Relaxed structures from a DFT study of Te on Al's site at the coherent twin boundary on (111) in Al (Fm-3m)

They can include metastable forms, forms that only their symmetry keeps from distorting, and reference structures, such as a clean host or a free molecule. Many lattices were held, and may come from another functional. Learned potentials proposed many of the starting structures, and made any amorphous part.

A periodic cell with the fault and a point defect at one site (191 Al and 1 Te atoms), relaxed in r2SCAN:
192
Lattice="8.4618 -4.8854 0 0 9.7708 0 0 0 36.9409" pbc="T T T"
Al 5.641 -3.257 2.237
Al 8.459 -3.256 2.228
Al 4.231 -0.817 2.228
Al 7.047 -0.811 2.229
Al 2.821 1.628 2.224
Al 5.644 1.63 2.228
Al 1.408 4.073 2.228
Al 4.233 4.073 2.228
Al 7.056 4.074 2.229
Al 0 6.514 2.237
Al 2.821 6.508 2.229
Al 1.41 8.953 2.228
Al 7.059 -4.066 4.544
Al 5.633 -1.624 4.544
Al 8.444 -1.618 4.522
Al 1.409 0.813 4.517
Al 4.232 0.813 4.517
Al 7.044 0.819 4.544
Al 2.821 3.258 4.517
Al 5.659 3.267 4.522
Al 1.41 5.69 4.544
Al 4.231 5.69 4.544
Al 0.008 8.147 4.544
Al 2.821 8.122 4.522
Al 7.028 -2.426 6.844
Al 2.821 -0.062 6.767
Al 8.436 0.011 6.844
Al 1.357 2.474 6.767
Al 4.285 2.474 6.767
Al 7.075 2.46 6.844
Al 5.667 4.897 6.844
Al 1.413 7.3 6.844
Al 4.228 7.3 6.844
Al 0.024 0.014 6.863
Al 5.618 0.014 6.863
Al 2.821 4.858 6.863
Al 5.641 -3.257 9.192
Al 8.369 -3.236 9.192
Al 4.259 -0.905 9.192
Al 7.037 -0.806 9.192
Te 2.821 1.628 9.192
Al 5.734 1.649 9.192
Al 1.346 4.141 9.192
Al 4.295 4.141 9.192
Al 7.066 4.08 9.192
Al 0 6.514 9.192
Al 2.821 6.497 9.192
Al 1.382 8.866 9.192
Al 7.028 -2.426 11.539
Al 0.024 0.014 11.52
Al 5.618 0.014 11.52
Al 8.436 0.011 11.539
Al 7.075 2.46 11.539
Al 2.821 4.858 11.52
Al 5.667 4.897 11.539
Al 1.413 7.3 11.539
Al 4.228 7.3 11.539
Al 2.821 -0.062 11.616
Al 1.357 2.474 11.616
Al 4.285 2.474 11.616
Al 7.059 -4.066 13.84
Al 5.633 -1.624 13.84
Al 7.044 0.819 13.84
Al 1.41 5.69 13.84
Al 4.231 5.69 13.84
Al 0.008 8.147 13.84
Al 8.444 -1.618 13.861
Al 1.409 0.813 13.867
Al 4.232 0.813 13.867
Al 2.821 3.258 13.867
Al 5.659 3.267 13.861
Al 2.821 8.122 13.861
Al 5.641 -3.257 16.146
Al 0 6.514 16.146
Al 8.459 -3.256 16.155
Al 4.231 -0.817 16.155
Al 7.047 -0.811 16.154
Al 2.821 1.628 16.16
Al 5.644 1.63 16.155
Al 1.408 4.073 16.155
Al 4.233 4.073 16.155
Al 7.056 4.074 16.154
Al 2.821 6.508 16.154
Al 1.41 8.953 16.155
Al 4.231 -2.443 18.455
Al 7.051 -2.443 18.455
Al -0.001 0 18.453
Al 2.821 -0.002 18.454
Al 5.642 0 18.453
Al 1.408 2.444 18.454
Al 4.233 2.444 18.454
Al 7.052 2.443 18.455
Al 0 4.886 18.455
Al 2.821 4.886 18.453
Al 5.642 4.886 18.455
Al 1.41 7.327 18.455
Al 7.05 -4.071 20.753
Al 5.642 -1.63 20.753
Al 8.461 -1.628 20.752
Al 1.409 0.813 20.752
Al 4.232 0.813 20.752
Al 7.053 0.814 20.753
Al 2.821 3.258 20.752
Al 5.642 3.258 20.752
Al 1.409 5.701 20.753
Al 4.232 5.701 20.753
Al -0.001 8.141 20.753
Al 2.821 8.141 20.752
Al 5.641 -3.257 23.052
Al 8.461 -3.257 23.052
Al 4.231 -0.815 23.052
Al 7.051 -0.814 23.052
Al 2.821 1.628 23.054
Al 5.642 1.628 23.052
Al 1.41 4.072 23.052
Al 4.231 4.072 23.052
Al 7.052 4.071 23.052
Al 0 6.514 23.052
Al 2.821 6.513 23.052
Al 1.41 8.956 23.052
Al 4.231 -2.443 25.347
Al 7.051 -2.443 25.347
Al 2.821 0 25.348
Al 5.642 -0.001 25.347
Al 1.41 2.443 25.348
Al 4.231 2.443 25.348
Al 7.052 2.443 25.347
Al 0 4.886 25.347
Al 2.821 4.887 25.347
Al 5.641 4.886 25.347
Al 8.461 4.885 25.347
Al 1.41 7.328 25.347
Al 7.052 -4.071 27.662
Al 2.821 -1.628 27.662
Al 5.641 -1.629 27.662
Al 1.41 0.814 27.662
Al 4.231 0.814 27.662
Al 7.051 0.814 27.662
Al 0 3.257 27.662
Al 2.821 3.257 27.662
Al 5.641 3.257 27.662
Al 1.41 5.699 27.662
Al 4.231 5.699 27.662
Al 0 8.142 27.662
Al 4.231 -2.443 29.978
Al 7.051 -2.443 29.978
Al 2.821 0 29.977
Al 5.642 -0.001 29.977
Al 1.41 2.443 29.977
Al 4.231 2.443 29.977
Al 7.052 2.443 29.978
Al 0 4.886 29.978
Al 2.821 4.887 29.977
Al 5.641 4.886 29.978
Al 8.461 4.885 29.977
Al 1.41 7.328 29.978
Al 5.641 -3.257 32.272
Al 8.461 -3.257 32.272
Al 4.231 -0.815 32.272
Al 7.051 -0.814 32.272
Al 2.821 1.628 32.27
Al 5.642 1.628 32.272
Al 1.41 4.072 32.272
Al 4.231 4.072 32.272
Al 7.052 4.071 32.272
Al 0 6.514 32.272
Al 2.821 6.513 32.272
Al 1.41 8.956 32.272
Al 7.05 -4.071 34.571
Al 5.642 -1.63 34.571
Al 8.461 -1.628 34.572
Al 1.409 0.813 34.572
Al 4.232 0.813 34.572
Al 7.053 0.814 34.571
Al 2.821 3.258 34.572
Al 5.642 3.258 34.572
Al 1.409 5.701 34.571
Al 4.232 5.701 34.571
Al -0.001 8.141 34.571
Al 2.821 8.141 34.572
Al 4.231 -2.443 36.87
Al 7.051 -2.443 36.87
Al -0.001 0 36.871
Al 2.821 -0.002 36.87
Al 5.642 0 36.871
Al 1.408 2.444 36.87
Al 4.233 2.444 36.87
Al 7.052 2.443 36.87
Al 0 4.886 36.87
Al 2.821 4.886 36.871
Al 5.642 4.886 36.87
Al 1.41 7.327 36.87

A periodic cell with the fault and a point defect at one site (191 Al and 1 Te atoms), relaxed in r2SCAN:
192
Lattice="8.4618 -4.8854 0 0 9.7708 0 0 0 36.9409" pbc="T T T"
Al 5.621 -3.246 2.216
Al 1.411 -0.815 2.214
Al 4.222 -0.809 2.241
Al 7.051 -0.824 2.241
Al 0 1.629 2.214
Al 2.84 1.64 2.216
Al 5.65 1.633 2.241
Al 1.411 4.061 2.241
Al 4.24 4.077 2.241
Al 7.051 4.071 2.214
Al 0 6.491 2.216
Al 2.811 6.519 2.241
Al 6.993 -4.037 4.457
Al 5.617 -1.619 4.547
Al 1.469 0.848 4.457
Al 4.251 0.83 4.547
Al 7.056 0.789 4.547
Al 2.845 3.266 4.547
Al 1.406 5.674 4.547
Al 4.211 5.716 4.547
Al 0 8.075 4.457
Al 2.798 -1.615 4.563
Al 0 3.23 4.563
Al 5.664 3.27 4.563
Te 0 0 6.821
Al 4.232 -2.443 6.872
Al 7.008 -2.362 6.873
Al 2.912 -0.002 6.873
Al 5.641 0 6.869
Al 4.23 2.442 6.872
Al 7.004 2.365 6.873
Al 1.454 2.523 6.873
Al 0 4.887 6.872
Al 2.821 4.885 6.869
Al 5.55 4.883 6.873
Al 1.458 7.25 6.873
Al 5.663 -3.27 9.2
Al 4.249 -0.828 9.217
Al 7.054 -0.792 9.217
Al 2.798 1.616 9.2
Al 5.62 1.62 9.217
Al 1.407 4.094 9.217
Al 4.213 4.057 9.217
Al 0 6.539 9.2
Al 2.841 6.505 9.217
Al 1.449 -0.837 9.282
Al 0 1.674 9.282
Al 7.012 4.049 9.282
Al 4.237 -2.446 11.541
Al 5.641 0 11.544
Al 4.224 2.439 11.541
Al 0 4.893 11.541
Al 2.821 4.885 11.544
Al 7.045 -2.434 11.552
Al 0 0 11.551
Al 2.831 0.002 11.552
Al 7.048 2.433 11.552
Al 1.417 2.451 11.552
Al 5.631 4.887 11.552
Al 1.414 7.318 11.552
Al 7.051 -4.071 13.849
Al 2.823 -1.63 13.843
Al 1.411 0.815 13.849
Al 0 3.26 13.843
Al 5.639 3.255 13.843
Al 0 8.142 13.849
Al 5.639 -1.628 13.851
Al 4.232 0.816 13.851
Al 7.052 0.812 13.851
Al 2.823 3.257 13.851
Al 1.41 5.697 13.851
Al 4.229 5.701 13.851
Al 5.64 -3.256 16.15
Al 1.412 -0.815 16.147
Al 0 1.631 16.147
Al 2.822 1.629 16.15
Al 7.05 4.07 16.147
Al 0 6.512 16.15
Al 4.232 -0.815 16.151
Al 7.051 -0.813 16.151
Al 5.641 1.628 16.151
Al 1.41 4.072 16.151
Al 4.23 4.071 16.151
Al 2.821 6.513 16.151
Al 0 0 18.445
Al 4.231 -2.443 18.451
Al 7.051 -2.442 18.45
Al 2.821 0 18.45
Al 5.641 0 18.451
Al 1.411 2.443 18.45
Al 4.231 2.443 18.451
Al 7.051 2.442 18.45
Al 0 4.885 18.451
Al 2.821 4.885 18.451
Al 5.641 4.886 18.45
Al 1.41 7.328 18.45
Al 7.052 -4.072 20.747
Al 2.821 -1.629 20.747
Al 5.641 -1.628 20.746
Al 1.409 0.814 20.747
Al 4.231 0.814 20.746
Al 7.051 0.814 20.746
Al 0 3.257 20.747
Al 2.821 3.257 20.746
Al 5.641 3.257 20.747
Al 1.41 5.699 20.746
Al 4.231 5.7 20.746
Al 0 8.143 20.747
Al 5.641 -3.257 23.045
Al 1.41 -0.814 23.047
Al 4.231 -0.815 23.046
Al 7.052 -0.814 23.046
Al 0 1.628 23.047
Al 2.821 1.629 23.045
Al 5.641 1.628 23.046
Al 1.41 4.072 23.046
Al 4.23 4.071 23.046
Al 7.052 4.071 23.047
Al 0 6.513 23.045
Al 2.821 6.514 23.046
Al 4.231 -2.443 25.34
Al 7.051 -2.443 25.34
Al 0 0 25.34
Al 2.821 0.001 25.34
Al 5.641 0 25.34
Al 1.411 2.442 25.34
Al 4.23 2.442 25.34
Al 7.052 2.442 25.34
Al 0 4.886 25.34
Al 2.821 4.885 25.34
Al 5.641 4.886 25.34
Al 1.41 7.328 25.34
Al 7.051 -4.071 27.654
Al 2.822 -1.629 27.655
Al 5.641 -1.628 27.655
Al 1.41 0.814 27.654
Al 4.231 0.814 27.655
Al 7.051 0.814 27.655
Al 0 3.258 27.655
Al 2.821 3.257 27.655
Al 5.64 3.256 27.655
Al 1.411 5.7 27.655
Al 4.231 5.7 27.655
Al 0 8.142 27.654
Al 4.23 -2.442 29.97
Al 7.051 -2.442 29.97
Al 0 0 29.969
Al 2.821 0 29.97
Al 5.641 0 29.971
Al 1.411 2.443 29.97
Al 4.231 2.443 29.97
Al 7.051 2.442 29.97
Al 0 4.885 29.97
Al 2.821 4.885 29.971
Al 5.641 4.886 29.97
Al 1.41 7.328 29.97
Al 5.641 -3.257 32.265
Al 1.412 -0.815 32.265
Al 4.232 -0.814 32.263
Al 7.051 -0.813 32.263
Al 0 1.63 32.265
Al 2.821 1.629 32.265
Al 5.641 1.628 32.263
Al 1.411 4.072 32.263
Al 4.23 4.071 32.263
Al 7.05 4.07 32.265
Al 0 6.513 32.265
Al 2.821 6.513 32.263
Al 7.05 -4.07 34.567
Al 2.821 -1.629 34.566
Al 5.64 -1.628 34.566
Al 1.412 0.815 34.567
Al 4.232 0.815 34.566
Al 7.051 0.813 34.566
Al 0 3.257 34.566
Al 2.822 3.258 34.566
Al 5.641 3.257 34.566
Al 1.41 5.698 34.566
Al 4.23 5.7 34.566
Al 0 8.14 34.567
Al 4.224 -2.439 36.863
Al 7.049 -2.44 36.863
Al 0 0 36.86
Al 2.824 0.001 36.863
Al 5.641 0 36.875
Al 1.413 2.445 36.863
Al 4.238 2.447 36.863
Al 7.05 2.439 36.863
Al 0 4.878 36.863
Al 2.821 4.885 36.875
Al 5.638 4.886 36.863
Al 1.411 7.325 36.863

A periodic cell with the fault and a point defect at one site (191 Al and 1 Te atoms), relaxed in r2SCAN:
192
Lattice="8.4618 -4.8854 0 0 9.7708 0 0 0 36.9409" pbc="T T T"
Al 5.622 -3.242 2.241
Al 8.412 -3.228 2.165
Al 7.028 -0.805 2.241
Al 5.661 1.644 2.241
Al 2.87 1.657 2.165
Al 4.254 4.08 2.241
Al 0.004 6.489 2.241
Al 2.817 6.489 2.241
Al 1.41 8.899 2.165
Al 4.208 -0.801 2.259
Al 1.41 4.044 2.259
Al 7.075 4.085 2.259
Al 5.64 -1.628 4.568
Al 8.415 -1.55 4.568
Te 1.41 0.814 4.589
Al 4.322 0.815 4.568
Al 7.051 0.814 4.566
Al 8.417 3.177 4.568
Al 2.867 3.336 4.568
Al 5.642 3.258 4.568
Al 1.41 5.698 4.568
Al 4.231 5.7 4.566
Al 6.96 5.701 4.568
Al 2.865 8.063 4.568
Al 4.257 -2.453 6.89
Al 7.076 -2.457 6.872
Al 5.664 -0.017 6.89
Al 4.206 2.429 6.872
Al 7.025 2.432 6.89
Al 0.004 4.913 6.89
Al 2.817 4.913 6.89
Al 5.619 4.868 6.89
Al 1.41 7.356 6.872
Al 2.879 -0.034 6.978
Al 1.41 2.51 6.978
Al 8.403 4.852 6.978
Al 5.649 -3.262 9.211
Al 8.461 -3.256 9.241
Al 4.251 -0.826 9.232
Al 7.06 -0.818 9.211
Al 2.821 1.629 9.241
Al 5.633 1.623 9.211
Al 1.41 4.094 9.232
Al 4.222 4.067 9.211
Al 7.031 4.06 9.232
Al -0.001 6.523 9.211
Al 2.821 6.523 9.211
Al 1.41 8.956 9.241
Al 7.047 -2.44 11.54
Al 5.645 0.001 11.541
Al 8.459 0.003 11.541
Al 4.236 2.445 11.54
Al 7.051 2.439 11.541
Al 2.824 4.888 11.541
Al 5.638 4.887 11.541
Al 1.41 7.323 11.54
Al 4.232 7.324 11.541
Al 2.824 -0.002 11.55
Al 1.41 2.447 11.55
Al 8.458 4.883 11.55
Al 7.05 -4.07 13.84
Al 5.64 -1.628 13.84
Al 8.46 -1.627 13.84
Al 1.41 0.814 13.842
Al 4.233 0.815 13.84
Al 7.051 0.814 13.842
Al 2.822 3.258 13.84
Al 5.642 3.257 13.84
Al 1.41 5.699 13.84
Al 4.231 5.7 13.842
Al 0 8.14 13.84
Al 2.821 8.14 13.84
Al 5.64 -3.257 16.143
Al 8.461 -3.256 16.141
Al 4.231 -0.814 16.141
Al 7.051 -0.813 16.143
Al 2.822 1.629 16.141
Al 5.642 1.628 16.143
Al 1.41 4.071 16.141
Al 4.231 4.072 16.143
Al 7.052 4.071 16.141
Al -0.001 6.513 16.143
Al 2.821 6.513 16.143
Al 1.41 8.955 16.141
Al 4.231 -2.444 18.44
Al 7.05 -2.442 18.439
Al 0 0 18.441
Al 2.82 0 18.441
Al 5.642 0 18.44
Al 1.41 2.442 18.441
Al 4.232 2.443 18.439
Al 7.051 2.442 18.44
Al -0.001 4.886 18.44
Al 2.821 4.886 18.44
Al 5.64 4.886 18.44
Al 1.41 7.327 18.439
Al 7.051 -4.071 20.738
Al 2.821 -1.629 20.738
Al 5.641 -1.628 20.738
Al 1.41 0.814 20.739
Al 4.232 0.815 20.738
Al 7.051 0.814 20.738
Al -0.001 3.257 20.738
Al 2.821 3.257 20.738
Al 5.641 3.257 20.738
Al 1.41 5.7 20.738
Al 4.231 5.7 20.738
Al 0 8.142 20.738
Al 5.641 -3.257 23.038
Al 8.461 -3.256 23.038
Al 4.231 -0.814 23.038
Al 7.051 -0.814 23.038
Al 2.821 1.629 23.038
Al 5.642 1.629 23.038
Al 1.41 4.071 23.038
Al 4.231 4.071 23.038
Al 7.052 4.071 23.038
Al 0 6.513 23.038
Al 2.821 6.513 23.038
Al 1.41 8.956 23.038
Al 4.231 -2.443 25.333
Al 7.05 -2.442 25.333
Al 0 0 25.332
Al 2.82 0 25.332
Al 5.642 0 25.333
Al 1.41 2.442 25.332
Al 4.232 2.443 25.333
Al 7.051 2.442 25.333
Al 0 4.886 25.333
Al 2.821 4.886 25.333
Al 5.64 4.885 25.333
Al 1.41 7.327 25.333
Al 7.051 -4.071 27.649
Al 2.82 -1.629 27.649
Al 5.64 -1.628 27.649
Al 1.41 0.814 27.647
Al 4.231 0.815 27.649
Al 7.051 0.814 27.649
Al 0 3.257 27.649
Al 2.821 3.257 27.649
Al 5.642 3.257 27.649
Al 1.41 5.699 27.649
Al 4.231 5.7 27.649
Al 0 8.142 27.649
Al 4.231 -2.444 29.963
Al 7.05 -2.442 29.965
Al 2.822 -0.001 29.964
Al 5.642 0 29.963
Al 1.41 2.444 29.964
Al 4.232 2.443 29.965
Al 7.051 2.442 29.963
Al -0.001 4.886 29.963
Al 2.821 4.886 29.963
Al 5.64 4.886 29.963
Al 8.461 4.885 29.964
Al 1.41 7.327 29.965
Al 5.64 -3.257 32.26
Al 8.46 -3.256 32.261
Al 4.231 -0.815 32.261
Al 7.05 -0.813 32.26
Al 2.823 1.63 32.261
Al 5.643 1.629 32.26
Al 1.41 4.072 32.261
Al 4.232 4.072 32.26
Al 7.051 4.071 32.261
Al 0 6.513 32.26
Al 2.821 6.513 32.26
Al 1.41 8.954 32.261
Al 7.048 -4.07 34.561
Al 5.635 -1.625 34.561
Al 8.459 -1.626 34.561
Al 1.41 0.814 34.557
Al 4.234 0.816 34.561
Al 7.051 0.814 34.572
Al 2.823 3.259 34.561
Al 5.647 3.26 34.561
Al 1.41 5.693 34.561
Al 4.231 5.7 34.572
Al -0.001 8.139 34.561
Al 2.821 8.139 34.561
Al 2.822 -0.001 36.85
Al 1.41 2.444 36.85
Al 8.461 4.885 36.85
Al 4.223 -2.438 36.875
Al 7.035 -2.433 36.857
Al 5.633 0.005 36.875
Al 7.059 2.447 36.875
Al 4.247 2.452 36.857
Al 0 4.876 36.875
Al 2.821 4.876 36.875
Al 5.649 4.89 36.875
Al 1.41 7.309 36.857

A periodic cell with the fault and a point defect at one site (191 Al and 1 Te atoms), relaxed in r2SCAN:
192
Lattice="8.4618 -4.8854 0 0 9.7708 0 0 0 36.9409" pbc="T T T"
Al 5.641 -3.257 2.261
Al 8.371 -3.258 2.261
Al 4.277 -0.893 2.261
Al 7.053 -0.815 2.262
Te 2.821 1.628 2.263
Al 5.732 1.627 2.261
Al 7.05 4.07 2.262
Al 1.366 4.151 2.261
Al 4.276 4.151 2.261
Al 0 6.514 2.261
Al 2.821 6.516 2.262
Al 1.364 8.878 2.261
Al 2.821 -1.602 4.572
Al 5.663 -1.637 4.59
Al 7.07 0.799 4.59
Al 0.023 3.244 4.572
Al 5.618 3.244 4.572
Al 8.44 3.248 4.59
Al 1.414 5.723 4.59
Al 4.227 5.723 4.59
Al 7.033 5.685 4.59
Al 1.357 0.784 4.667
Al 4.284 0.784 4.667
Al 2.821 3.318 4.667
Al 4.231 -2.434 6.89
Al 7.059 -2.447 6.89
Al 2.821 -0.001 6.916
Al 5.657 -0.009 6.91
Al 1.41 2.443 6.916
Al 4.232 2.443 6.916
Al 7.044 2.438 6.89
Al 0.008 4.881 6.89
Al 2.821 4.904 6.91
Al 5.634 4.881 6.89
Al 8.446 4.876 6.91
Al 1.41 7.337 6.89
Al 5.641 -3.257 9.214
Al 8.459 -3.259 9.222
Al 4.234 -0.816 9.222
Al 7.056 -0.817 9.222
Al 2.821 1.628 9.227
Al 5.644 1.627 9.222
Al 1.411 4.074 9.222
Al 4.231 4.074 9.222
Al 7.047 4.069 9.222
Al 0 6.514 9.214
Al 2.821 6.519 9.222
Al 1.407 8.955 9.222
Al 4.232 -2.442 11.539
Al 7.051 -2.444 11.539
Al 2.821 -0.002 11.538
Al 5.643 -0.001 11.537
Al 1.409 2.443 11.538
Al 4.232 2.443 11.538
Al 7.052 2.442 11.539
Al 0.001 4.886 11.539
Al 2.821 4.887 11.537
Al 5.64 4.886 11.539
Al 8.46 4.885 11.537
Al 1.409 7.328 11.539
Al 5.642 -1.63 13.837
Al 8.461 -1.628 13.834
Al 1.409 0.813 13.834
Al 4.232 0.813 13.834
Al 7.053 0.814 13.837
Al 2.821 3.259 13.834
Al 5.642 3.258 13.834
Al 8.461 3.256 13.837
Al 1.41 5.701 13.837
Al 4.232 5.701 13.837
Al 7.05 5.699 13.837
Al 2.821 8.141 13.834
Al 5.641 -3.257 16.134
Al 1.41 -0.815 16.135
Al 4.231 -0.815 16.135
Al 7.052 -0.814 16.135
Al -0.001 1.629 16.135
Al 2.821 1.628 16.135
Al 5.642 1.629 16.135
Al 1.41 4.072 16.135
Al 4.232 4.072 16.135
Al 7.051 4.071 16.135
Al 0 6.514 16.134
Al 2.821 6.514 16.135
Al 4.231 -2.443 18.433
Al 7.051 -2.443 18.433
Al -0.001 0 18.433
Al 2.821 0.001 18.434
Al 5.642 0 18.433
Al 1.411 2.442 18.434
Al 4.23 2.442 18.434
Al 7.052 2.443 18.433
Al 0 4.886 18.433
Al 2.821 4.886 18.433
Al 5.641 4.886 18.433
Al 1.41 7.328 18.433
Al 7.051 -4.071 20.732
Al 2.821 -1.629 20.732
Al 5.641 -1.629 20.732
Al 1.41 0.814 20.732
Al 4.231 0.814 20.732
Al 7.052 0.814 20.732
Al 0 3.257 20.732
Al 2.821 3.257 20.732
Al 5.641 3.257 20.732
Al 1.41 5.7 20.732
Al 4.231 5.7 20.732
Al 0 8.142 20.732
Al 5.641 -3.257 23.032
Al 1.41 -0.815 23.032
Al 4.231 -0.815 23.032
Al 7.052 -0.814 23.032
Al 0 1.628 23.032
Al 2.821 1.628 23.031
Al 5.642 1.628 23.032
Al 1.41 4.072 23.032
Al 4.231 4.072 23.032
Al 7.051 4.071 23.032
Al 0 6.514 23.032
Al 2.821 6.514 23.032
Al 4.232 -2.443 25.328
Al 7.05 -2.443 25.328
Al 2.821 0.001 25.328
Al 5.642 -0.001 25.328
Al 1.411 2.442 25.328
Al 4.23 2.442 25.328
Al 7.052 2.442 25.328
Al 0 4.887 25.328
Al 2.821 4.887 25.328
Al 5.641 4.887 25.328
Al 8.461 4.885 25.328
Al 1.409 7.327 25.328
Al 7.05 -4.071 27.642
Al 2.821 -1.629 27.643
Al 5.641 -1.63 27.642
Al 1.408 0.813 27.644
Al 4.233 0.813 27.644
Al 7.053 0.815 27.642
Al 0 3.257 27.643
Al 2.821 3.259 27.644
Al 5.641 3.257 27.643
Al 1.409 5.7 27.642
Al 4.232 5.7 27.642
Al 0 8.141 27.642
Al 4.231 -2.443 29.959
Al 7.051 -2.442 29.959
Al -0.001 0 29.961
Al 2.821 -0.001 29.96
Al 5.642 0 29.961
Al 1.409 2.443 29.96
Al 4.232 2.443 29.96
Al 7.052 2.443 29.959
Al -0.001 4.886 29.959
Al 2.821 4.886 29.961
Al 5.642 4.886 29.959
Al 1.41 7.327 29.959
Al 5.641 -3.257 32.264
Al 8.459 -3.256 32.255
Al 4.232 -0.817 32.255
Al 7.046 -0.811 32.254
Al 2.821 1.628 32.25
Al 5.644 1.629 32.255
Al 1.409 4.073 32.255
Al 4.233 4.073 32.255
Al 7.057 4.074 32.254
Al 0 6.514 32.264
Al 2.821 6.508 32.254
Al 1.409 8.954 32.255
Al 1.409 0.814 34.546
Al 4.232 0.814 34.546
Al 2.821 3.258 34.546
Al 7.059 -4.067 34.571
Al 5.634 -1.624 34.571
Al 8.446 -1.619 34.554
Al 7.044 0.818 34.571
Al 5.657 3.266 34.554
Al 1.41 5.691 34.571
Al 4.231 5.691 34.571
Al 0.007 8.147 34.571
Al 2.821 8.124 34.554
Al 2.821 -0.058 36.797
Al 1.36 2.472 36.797
Al 4.282 2.472 36.797
Al 7.033 -2.429 36.874
Al 0.022 0.012 36.892
Al 5.62 0.012 36.892
Al 8.441 0.009 36.874
Al 7.07 2.456 36.874
Al 2.821 4.86 36.892
Al 5.662 4.895 36.874
Al 1.413 7.305 36.874
Al 4.228 7.305 36.874
